Relaxed structures: P63/mmc Ti2GaN(0001) on Fd-3m La2Zr2O7(110)

11 cells of Ti2GaN(0001) on 1 of La2Zr2O7(110), with [5-4-10] along [1-10]; the film is strained by +1.4% and −4.9% in the plane and +1.1% along its normal. The learned potential PET-MAD placed the film on the substrate, for up to three pairs of terminations. DFT then relaxed up to 6 Å on each side of the interface, with the rest of the substrate held and the rest of the film rigid, and the same atoms of each slab alone.

The interface (22 Ga, 20 La, 22 N, 70 O, 44 Ti and 20 Zr atoms), relaxed in r2SCAN+rVV10:
198
Lattice="7.6252 0 0 0 10.7837 0 0 0 46.08" pbc="T T F"
O 1.7 8.136 7.062
O 5.925 8.134 7.068
La 3.809 9.623 7.291
Zr 0 9.255 7.388
O 1.493 0.008 7.615
O 6.132 0.007 7.614
O 3.814 0.68 8.936
O 3.813 5.228 9.146
La 1.927 6.744 9.068
La 5.697 6.744 9.063
O 3.81 8.34 9.102
Zr 1.81 1.202 9.231
Zr 5.815 1.199 9.231
O 0 2.134 9.157
O 0 5.549 9.215
O 0.003 8.571 9.221
O 2.254 2.711 10.608
O 5.368 2.712 10.603
O 1.597 10.747 10.754
O 6.027 10.748 10.755
Zr 3.811 4.118 10.914
La 7.624 4.053 10.908
La 3.812 9.314 11.144
Zr 0 9.361 11.134
O 2.242 5.39 11.418
O 5.381 5.387 11.423
O 1.597 8.108 11.396
O 6.028 8.105 11.391
O 3.813 0 12.953
La 1.906 1.348 12.953
La 5.719 1.348 12.953
O 0 2.696 12.953
O 3.813 3.158 12.953
O 0 5.854 12.953
Zr 1.906 6.74 12.953
Zr 5.719 6.74 12.953
O 3.813 7.626 12.953
O 0 10.322 12.953
O 2.233 5.392 14.533
O 5.392 5.392 14.533
O 1.579 8.088 14.533
O 6.046 8.088 14.533
La 0 4.044 14.86
Zr 3.813 4.044 14.86
Zr 0 9.436 14.86
La 3.813 9.436 14.86
O 1.579 0 15.186
O 6.046 0 15.186
O 2.233 2.696 15.186
O 5.392 2.696 15.186
O 3.813 0.462 16.766
Zr 1.906 1.348 16.766
Zr 5.719 1.348 16.766
O 0 2.234 16.766
O 3.813 4.93 16.766
O 0 5.392 16.766
La 1.906 6.74 16.766
La 5.719 6.74 16.766
O 3.813 8.088 16.766
O 0 8.55 16.766
O 1.579 0 18.346
O 6.046 0 18.346
O 2.233 2.696 18.346
O 5.392 2.696 18.346
La 0 4.044 18.672
Zr 3.813 4.044 18.672
Zr 0 9.436 18.672
La 3.813 9.436 18.672
O 2.233 5.392 18.999
O 5.392 5.392 18.999
O 1.579 8.088 18.999
O 6.046 8.088 18.999
O 3.813 0 20.579
La 1.906 1.348 20.579
La 5.719 1.348 20.579
O 0 2.696 20.579
O 3.813 3.158 20.579
O 0 5.854 20.579
Zr 1.906 6.74 20.579
Zr 5.719 6.74 20.579
O 3.813 7.626 20.579
O 0 10.322 20.579
O 5.945 8.297 21.898
O 1.494 8.228 21.972
O 2.319 5.323 22.123
O 5.418 5.426 22.164
La 3.72 9.136 22.367
Zr 3.908 4.014 22.543
La 0.042 4.201 22.462
Zr 7.503 9.425 22.495
O 5.643 2.778 22.787
O 2.682 2.315 22.924
O 5.922 0.064 23.165
O 1.316 10.568 23.615
O 0.359 2.491 24.31
O 0.078 5.501 24.254
O 3.813 7.896 24.293
O 7.227 8.361 24.261
O 3.908 4.767 24.422
Zr 6.127 1.736 24.464
Zr 2.125 1.55 24.742
La 2.14 6.212 24.779
La 5.721 6.359 24.757
O 4.264 1.519 25.421
La 4.67 9.81 25.455
Zr 0.611 9.497 25.562
O 6.939 0.266 25.803
O 2.371 10.517 25.893
O 1.298 7.659 26.703
O 6.223 8.481 26.815
Ti 4.322 1.88 27.592
Ti 7.071 0.852 27.778
Ti 1.53 2.885 27.919
Ti 6.39 3.877 27.933
Ti 3.655 4.857 27.914
Ti 2.282 10.69 27.888
Ti 0.849 5.867 27.973
Ti 5.679 6.857 28.04
Ti 2.901 7.758 28.019
Ti 0.137 8.713 28.158
Ti 5.004 9.672 28.21
N 1.089 1.226 29.039
N 5.934 2.201 29.009
N 3.174 3.184 28.998
N 3.863 0.282 29.124
N 0.388 4.179 29.069
N 5.251 5.131 29.115
N 2.482 6.115 29.133
N 7.329 7.075 29.213
N 4.553 8.06 29.249
N 1.813 9.093 29.185
N 6.667 10.082 29.195
Ti 2.741 1.569 30.2
Ti 7.572 2.527 30.218
Ti 4.781 3.478 30.209
Ti 5.497 0.618 30.257
Ti 2.024 4.476 30.257
Ti 6.884 5.441 30.296
Ti 4.104 6.415 30.319
Ti 0.661 10.422 30.298
Ti 1.354 7.419 30.352
Ti 6.194 8.403 30.396
Ti 3.404 9.399 30.358
Ga 7.145 0.885 32.471
Ga 4.373 1.866 32.471
Ga 1.6 2.846 32.471
Ga 6.452 3.826 32.471
Ga 3.679 4.807 32.471
Ga 0.907 5.787 32.471
Ga 5.759 6.767 32.471
Ga 2.986 7.748 32.471
Ga 0.213 8.728 32.471
Ga 5.066 9.708 32.471
Ga 2.293 10.689 32.471
Ti 5.519 0.56 34.618
Ti 2.747 1.54 34.618
Ti 7.599 2.521 34.618
Ti 4.826 3.501 34.618
Ti 2.054 4.481 34.618
Ti 6.906 5.462 34.618
Ti 4.133 6.442 34.618
Ti 1.36 7.422 34.618
Ti 6.213 8.402 34.618
Ti 3.44 9.383 34.618
Ti 0.667 10.363 34.618
N 3.892 0.237 35.795
N 1.119 1.217 35.795
N 5.972 2.198 35.795
N 3.199 3.178 35.795
N 0.426 4.158 35.795
N 5.279 5.139 35.795
N 2.506 6.119 35.795
N 7.358 7.1 35.795
N 4.585 8.08 35.795
N 1.812 9.06 35.795
N 6.665 10.04 35.795
Ti 7.117 0.894 36.962
Ti 4.344 1.874 36.962
Ti 1.571 2.855 36.962
Ti 6.424 3.835 36.962
Ti 3.651 4.815 36.962
Ti 0.878 5.796 36.962
Ti 5.731 6.776 36.962
Ti 2.958 7.756 36.962
Ti 0.185 8.737 36.962
Ti 5.037 9.717 36.962
Ti 2.265 10.697 36.962
Ga 5.498 0.574 39.142
Ga 2.725 1.554 39.142
Ga 7.577 2.535 39.142
Ga 4.804 3.515 39.142
Ga 2.032 4.495 39.142
Ga 6.884 5.476 39.142
Ga 4.111 6.456 39.142
Ga 1.338 7.436 39.142
Ga 6.191 8.417 39.142
Ga 3.418 9.397 39.142
Ga 0.645 10.377 39.142

The strained slab of P63/mmc Ti2GaN(0001) alone (22 Ga, 22 N and 44 Ti atoms), relaxed in r2SCAN+rVV10:
88
Lattice="7.6252 0 0 0 10.7837 0 0 0 25.6" pbc="T T F"
Ti 7.104 0.855 7.212
Ti 4.331 1.835 7.212
Ti 1.558 2.815 7.212
Ti 6.411 3.796 7.212
Ti 3.638 4.776 7.212
Ti 0.865 5.756 7.212
Ti 5.718 6.737 7.212
Ti 2.945 7.717 7.212
Ti 0.172 8.697 7.212
Ti 5.024 9.678 7.212
Ti 2.252 10.658 7.212
N 3.879 0.203 8.364
N 1.106 1.183 8.364
N 5.958 2.164 8.364
N 3.185 3.144 8.364
N 0.412 4.124 8.364
N 5.265 5.105 8.364
N 2.492 6.085 8.364
N 7.345 7.065 8.364
N 4.572 8.046 8.364
N 1.799 9.026 8.364
N 6.651 10.006 8.364
Ti 5.506 0.53 9.532
Ti 2.733 1.511 9.532
Ti 7.586 2.491 9.532
Ti 4.813 3.472 9.532
Ti 2.04 4.452 9.532
Ti 6.893 5.432 9.532
Ti 4.12 6.412 9.532
Ti 1.347 7.393 9.532
Ti 6.199 8.373 9.532
Ti 3.426 9.354 9.532
Ti 0.654 10.334 9.532
Ga 7.146 0.848 11.711
Ga 4.374 1.828 11.711
Ga 1.601 2.808 11.711
Ga 6.453 3.789 11.711
Ga 3.68 4.769 11.711
Ga 0.908 5.749 11.711
Ga 5.76 6.73 11.711
Ga 2.987 7.71 11.711
Ga 0.214 8.69 11.711
Ga 5.067 9.671 11.711
Ga 2.294 10.651 11.711
Ti 5.521 0.522 13.859
Ti 2.748 1.503 13.859
Ti 7.6 2.483 13.859
Ti 4.827 3.463 13.859
Ti 2.054 4.444 13.859
Ti 6.907 5.424 13.859
Ti 4.134 6.404 13.859
Ti 1.361 7.385 13.859
Ti 6.214 8.365 13.859
Ti 3.441 9.345 13.859
Ti 0.668 10.326 13.859
N 3.893 0.2 15.035
N 1.12 1.18 15.035
N 5.973 2.16 15.035
N 3.2 3.141 15.035
N 0.427 4.121 15.035
N 5.279 5.101 15.035
N 2.507 6.082 15.035
N 7.359 7.062 15.035
N 4.586 8.042 15.035
N 1.813 9.023 15.035
N 6.666 10.003 15.035
Ti 7.118 0.857 16.203
Ti 4.345 1.837 16.203
Ti 1.572 2.817 16.203
Ti 6.425 3.798 16.203
Ti 3.652 4.778 16.203
Ti 0.879 5.758 16.203
Ti 5.732 6.739 16.203
Ti 2.959 7.719 16.203
Ti 0.186 8.699 16.203
Ti 5.038 9.68 16.203
Ti 2.266 10.66 16.203
Ga 5.499 0.536 18.383
Ga 2.726 1.517 18.383
Ga 7.578 2.497 18.383
Ga 4.805 3.478 18.383
Ga 2.033 4.458 18.383
Ga 6.885 5.438 18.383
Ga 4.112 6.419 18.383
Ga 1.339 7.399 18.383
Ga 6.192 8.379 18.383
Ga 3.419 9.36 18.383
Ga 0.646 10.34 18.383

The interface (22 Ga, 20 La, 22 N, 70 O, 44 Ti and 20 Zr atoms), relaxed in r2SCAN+rVV10:
198
Lattice="7.6252 0 0 0 10.7837 0 0 0 46.08" pbc="T T F"
O 1.7 8.136 6.582
O 5.925 8.134 6.588
La 3.809 9.623 6.811
Zr 0 9.255 6.908
O 1.493 0.008 7.135
O 6.132 0.007 7.134
O 3.814 0.68 8.456
La 1.927 6.744 8.588
La 5.697 6.744 8.583
O 3.81 8.34 8.622
O 0 2.134 8.677
O 3.813 5.228 8.666
O 0 5.549 8.735
O 0.003 8.571 8.741
Zr 1.81 1.202 8.751
Zr 5.815 1.199 8.751
O 2.254 2.711 10.128
O 5.368 2.712 10.124
O 1.597 10.747 10.274
O 6.027 10.748 10.275
Zr 3.811 4.118 10.434
La 7.624 4.053 10.429
La 3.812 9.314 10.664
Zr 0 9.361 10.655
O 2.242 5.39 10.938
O 5.381 5.387 10.943
O 1.597 8.108 10.916
O 6.028 8.105 10.911
O 3.813 0 12.473
La 1.906 1.348 12.473
La 5.719 1.348 12.473
O 0 2.696 12.473
O 3.813 3.158 12.473
O 0 5.854 12.473
Zr 1.906 6.74 12.473
Zr 5.719 6.74 12.473
O 3.813 7.626 12.473
O 0 10.322 12.473
O 2.233 5.392 14.053
O 5.392 5.392 14.053
O 1.579 8.088 14.053
O 6.046 8.088 14.053
La 0 4.044 14.38
Zr 3.813 4.044 14.38
Zr 0 9.436 14.38
La 3.813 9.436 14.38
O 1.579 0 14.706
O 6.046 0 14.706
O 2.233 2.696 14.706
O 5.392 2.696 14.706
O 3.813 0.462 16.286
Zr 1.906 1.348 16.286
Zr 5.719 1.348 16.286
O 0 2.234 16.286
O 3.813 4.93 16.286
O 0 5.392 16.286
La 1.906 6.74 16.286
La 5.719 6.74 16.286
O 3.813 8.088 16.286
O 0 8.55 16.286
O 1.579 0 17.866
O 6.046 0 17.866
O 2.233 2.696 17.866
O 5.392 2.696 17.866
La 0 4.044 18.192
Zr 3.813 4.044 18.192
Zr 0 9.436 18.192
La 3.813 9.436 18.192
O 2.233 5.392 18.519
O 5.392 5.392 18.519
O 1.579 8.088 18.519
O 6.046 8.088 18.519
O 3.813 0 20.099
La 1.906 1.348 20.099
La 5.719 1.348 20.099
O 0 2.696 20.099
O 3.813 3.158 20.099
O 0 5.854 20.099
Zr 1.906 6.74 20.099
Zr 5.719 6.74 20.099
O 3.813 7.626 20.099
O 0 10.322 20.099
O 1.589 8.138 21.629
O 2.254 5.443 21.684
O 5.378 5.404 21.652
O 6.053 8.114 21.657
La 3.822 9.257 21.904
Zr 0.007 9.38 21.977
Zr 3.814 4.112 22.102
La 7.605 4.098 22.073
O 1.637 0.011 22.307
O 5.397 2.719 22.348
O 2.168 2.769 22.321
O 5.98 10.776 22.302
Zr 5.782 1.287 23.802
Zr 1.786 1.354 23.768
O 0.03 5.509 23.847
O 7.581 2.209 23.948
O 3.825 5.138 23.911
O 0.06 8.481 23.877
La 1.971 6.633 24.049
O 3.817 8.238 23.981
La 5.717 6.651 24.069
O 3.776 1.114 24.27
O 6.009 10.534 25.162
O 1.441 10.723 25.191
Zr 7.601 9.341 25.694
La 3.64 9.866 25.679
O 6.4 7.688 26.218
O 1.758 8.285 26.327
Ga 6.192 7.279 28.051
Ga 3.661 6.064 28.221
Ga 1.743 8.269 28.221
Ga 5.861 4.392 28.294
Ga 0.989 5.225 28.283
Ga 2.351 0.612 28.419
Ga 5.112 1.465 28.402
Ga 0.263 2.425 28.378
Ga 3.093 3.356 28.397
Ga 7.296 10.429 28.397
Ga 4.576 9.507 28.488
Ti 6.936 5.724 30.43
Ti 2.082 6.68 30.426
Ti 4.841 7.669 30.408
Ti 7.612 8.667 30.414
Ti 6.24 2.787 30.543
Ti 1.395 3.74 30.534
Ti 4.169 4.704 30.531
Ti 2.763 9.662 30.48
Ti 0.702 0.847 30.579
Ti 3.477 1.803 30.599
Ti 5.565 10.657 30.595
N 5.307 6.048 31.645
N 0.451 7.027 31.616
N 3.224 7.999 31.631
N 3.911 0.149 31.724
N 6.702 1.161 31.745
N 1.843 2.131 31.747
N 4.62 3.105 31.74
N 7.386 4.105 31.688
N 2.532 5.071 31.676
N 5.997 8.969 31.656
N 1.136 9.954 31.68
Ti 0.903 5.407 32.834
Ti 3.679 6.379 32.822
Ti 6.455 7.346 32.808
Ti 1.591 8.318 32.81
Ti 4.368 9.287 32.836
Ti 2.287 0.475 32.885
Ti 5.067 1.472 32.901
Ti 0.21 2.464 32.89
Ti 2.981 3.445 32.889
Ti 5.765 4.426 32.862
Ti 7.149 10.274 32.866
Ga 0.627 0.804 35.022
Ga 3.4 1.785 35.022
Ga 6.173 2.765 35.022
Ga 1.32 3.745 35.022
Ga 4.093 4.726 35.022
Ga 6.866 5.706 35.022
Ga 2.013 6.687 35.022
Ga 4.786 7.667 35.022
Ga 7.559 8.647 35.022
Ga 2.707 9.628 35.022
Ga 5.479 10.608 35.022
Ti 2.252 0.478 37.175
Ti 5.025 1.458 37.175
Ti 0.172 2.439 37.175
Ti 2.945 3.419 37.175
Ti 5.718 4.399 37.175
Ti 0.866 5.38 37.175
Ti 3.639 6.36 37.175
Ti 6.411 7.34 37.175
Ti 1.559 8.32 37.175
Ti 4.332 9.301 37.175
Ti 7.105 10.281 37.175
N 3.881 0.156 38.348
N 6.654 1.137 38.348
N 1.801 2.117 38.348
N 4.574 3.097 38.348
N 7.347 4.078 38.348
N 2.494 5.058 38.348
N 5.267 6.038 38.348
N 0.415 7.019 38.348
N 3.188 7.999 38.348
N 5.96 8.979 38.348
N 1.108 9.96 38.348
Ti 0.649 0.814 39.518
Ti 3.421 1.795 39.518
Ti 6.194 2.775 39.518
Ti 1.342 3.755 39.518
Ti 4.115 4.736 39.518
Ti 6.887 5.716 39.518
Ti 2.035 6.696 39.518
Ti 4.808 7.677 39.518
Ti 7.581 8.657 39.518
Ti 2.728 9.637 39.518
Ti 5.501 10.618 39.518

The strained slab of P63/mmc Ti2GaN(0001) alone (22 Ga, 22 N and 44 Ti atoms), relaxed in r2SCAN+rVV10:
88
Lattice="7.6252 0 0 0 10.7837 0 0 0 25.6" pbc="T T F"
Ga 2.395 0.484 7.189
Ga 5.168 1.464 7.189
Ga 0.315 2.444 7.189
Ga 3.088 3.425 7.189
Ga 5.861 4.405 7.189
Ga 1.008 5.385 7.189
Ga 3.781 6.366 7.189
Ga 6.554 7.346 7.189
Ga 1.702 8.326 7.189
Ga 4.474 9.307 7.189
Ga 7.247 10.287 7.189
Ti 0.745 0.807 9.37
Ti 3.518 1.788 9.37
Ti 6.29 2.768 9.37
Ti 1.438 3.748 9.37
Ti 4.211 4.729 9.37
Ti 6.984 5.709 9.37
Ti 2.131 6.689 9.37
Ti 4.904 7.67 9.37
Ti 0.052 8.65 9.37
Ti 2.824 9.63 9.37
Ti 5.597 10.611 9.37
N 3.968 0.148 10.558
N 6.741 1.129 10.558
N 1.888 2.109 10.558
N 4.661 3.089 10.558
N 7.434 4.07 10.558
N 2.581 5.05 10.558
N 5.354 6.03 10.558
N 0.502 7.011 10.558
N 3.275 7.991 10.558
N 6.047 8.971 10.558
N 1.195 9.952 10.558
Ti 2.341 0.472 11.724
Ti 5.114 1.452 11.724
Ti 0.261 2.433 11.724
Ti 3.034 3.413 11.724
Ti 5.807 4.393 11.724
Ti 0.954 5.374 11.724
Ti 3.727 6.354 11.724
Ti 6.5 7.334 11.724
Ti 1.648 8.315 11.724
Ti 4.42 9.295 11.724
Ti 7.193 10.275 11.724
Ga 0.677 0.789 13.888
Ga 3.45 1.77 13.888
Ga 6.223 2.75 13.888
Ga 1.371 3.73 13.888
Ga 4.143 4.711 13.888
Ga 6.916 5.691 13.888
Ga 2.064 6.672 13.888
Ga 4.837 7.652 13.888
Ga 7.609 8.632 13.888
Ga 2.757 9.613 13.888
Ga 5.53 10.593 13.888
Ti 2.303 0.463 16.041
Ti 5.075 1.443 16.041
Ti 0.223 2.423 16.041
Ti 2.996 3.404 16.041
Ti 5.769 4.384 16.041
Ti 0.916 5.364 16.041
Ti 3.689 6.345 16.041
Ti 6.462 7.325 16.041
Ti 1.609 8.305 16.041
Ti 4.382 9.286 16.041
Ti 7.155 10.266 16.041
N 3.931 0.141 17.213
N 6.704 1.122 17.213
N 1.851 2.102 17.213
N 4.624 3.082 17.213
N 7.397 4.063 17.213
N 2.545 5.043 17.213
N 5.318 6.023 17.213
N 0.465 7.004 17.213
N 3.238 7.984 17.213
N 6.011 8.964 17.213
N 1.158 9.945 17.213
Ti 0.699 0.799 18.383
Ti 3.472 1.78 18.383
Ti 6.245 2.76 18.383
Ti 1.392 3.74 18.383
Ti 4.165 4.721 18.383
Ti 6.938 5.701 18.383
Ti 2.085 6.681 18.383
Ti 4.858 7.662 18.383
Ti 0.006 8.642 18.383
Ti 2.779 9.622 18.383
Ti 5.551 10.602 18.383
